Monoclinic Sr2Si3O8 from first principles

Sr2Si3O8 was modelled from Sr2Ti3O8 (C2/m; itself a constructed crystal) by replacing Ti by Si.

We optimised the atoms and lattice with plane-wave r2SCAN in VASP, keeping the symmetry. We then ran the hybrid HSE06 (VASP) on the result. For comparison we relaxed it with PBEsol (VASP).

Computing times, on virtual CPUs of a shared Intel Xeon server
Method | k-points | One run
r2SCAN (VASP) | 6×6×7 | 4 min on 4 CPUs
PBEsol (VASP) | 6×6×7 | 98 s on 6 CPUs
ωB97X (VASP) | 3×3×3 | 11 min on 12 CPUs
HSE06 (VASP) | 4×4×4 | 26 min on 16 CPUs
HSE06+BSE (VASP) | 4×4×5 | 11 min on 16 CPUs
One run is the wall time to compute the 13-atom cell from scratch, at fixed geometry with those k-points, plus any analysis of its bands, orbitals and charges, which differs between methods. Semilocal runs correct the energies, forces and stresses of ωB97X (VASP) for a coarse k-mesh, and a single run's time leaves them out. The time of a method with +BSE in its name includes its semilocal bands and screening, but not the run whose gap it borrows.

A machine-learned potential finds that this structure, once disturbed, distorts and gains at least 91 meV per atom. Optical values are for the mean permittivity over polarisations, from direct transitions, broadened by 0.1 eV or more, and lack excitons, local fields and phonons. They have a k-mesh of their own (8×8×10), which can leave them a few per cent off. For HSE06 they come from the transitions of r2SCAN, all moved by the difference between the direct gaps, which can jump by a few tenths of an eV where that gap changes its k-point or its bands. The onset of absorption is not the band gap. In tests on known crystals, it was typically 23% too low in PBEsol and 8% too low in r2SCAN, but 9% too high with the hybrid HSE06.

The crystal is monoclinic (C2/m). Its primitive cell in fractional coordinates:
a, b, c = 6.491, 6.491, 4.711 Å; α, β, γ = 107.33°, 107.33°, 51.96°
O 0.0906 0.0906 0.3903
O 0.9094 0.9094 0.6097
O 0.4038 0.4038 0.5259
O 0.5962 0.5962 0.4741
O 0.866 0.3002 0.8761
O 0.134 0.6998 0.1239
O 0.6998 0.134 0.1239
O 0.3002 0.866 0.8761
Si 0 0 0
Si 0.734 0.266 0.5
Si 0.266 0.734 0.5
Sr 0.2769 0.2769 0.8302
Sr 0.7231 0.7231 0.1698

At 0 K, the machine-learned potential MACE-MPA-0 finds it unstable, with imaginary vibration at the zone centre (down to 106i cm⁻¹).

Band gap (eV): r2SCAN gives 4.41, HSE06 gives 5.55, PBEsol gives 3.77
Formation energy (eV/atom): r2SCAN gives −3.015, PBEsol gives −2.903
Volume per atom (Å³): r2SCAN gives 11.35, PBEsol gives 11.32
Onset of strong absorption (10 per μm), in eV: r2SCAN gives 6.41, HSE06 gives 7.32, PBEsol gives 5.83

In r2SCAN the gap is indirect; the valence edge is mainly O p; the conduction edge is mainly O s, Sr d and Si s. ωB97X typically makes a semiconductor's gap 4.2 eV too wide. The hybrid ωB97X in the program VASP disagrees on the band gap, giving 10.48 eV. The force field rigid-ion Morse has no result, as it relaxes the crystal to another structure. Excitons were added by the Bethe-Salpeter equation (HSE06+BSE, in VASP), on PBEsol bands moved rigidly to the gap of HSE06. The equation's k-mesh and limited bands can put its refractive index 5% off, or 10% near the absorption edge. HSE06's gap is often 1 to 3 eV too narrow in a wide-gap crystal, and about 1 eV in a thin film, which puts the excitons too low by as much, and an index up to 15% too high. In HSE06+BSE, the mean refractive index at 589 nm is 1.86.